Relaxed surfaces of CaNb2O4 (Pbcm)

Miller indices refer to the conventional cell with roughly a = 5.1 Å, b = 11.9 Å, c = 5.8 Å. A slab's termination, or an adsorbate's site, needn't be the most stable one. Unless it was free, the lattice is the bulk crystal's, which may come from another functional.

A (010) slab (4 Ca, 8 Nb and 16 O atoms), relaxed in r2SCAN:
28
Lattice="5.0583 0 0 0 5.8441 0 0 0 26.8287" pbc="T T F"
Ca 0.897 1.461 7.758
O 0.069 0.011 9.141
O 2.568 1.461 9.131
O 0.069 2.911 9.141
O 2.57 4.383 9.212
Nb 4.262 1.461 10.42
Nb 4.251 4.383 10.422
Nb 1.755 2.933 10.456
Nb 1.755 5.834 10.456
O 2.605 1.461 11.715
O 2.586 4.383 11.744
O 0.036 0.01 11.769
O 0.036 2.912 11.769
Ca 0.962 4.383 13.358
Ca 4.096 1.461 13.471
O 2.472 1.461 15.085
O 5.023 2.932 15.059
O 2.453 4.383 15.114
O 5.023 5.834 15.059
Nb 3.304 0.011 16.372
Nb 0.807 1.461 16.407
Nb 3.304 2.912 16.372
Nb 0.796 4.383 16.408
O 2.489 1.461 17.616
O 4.989 2.933 17.688
O 2.49 4.383 17.698
O 4.989 5.833 17.688
Ca 4.161 4.383 19.071
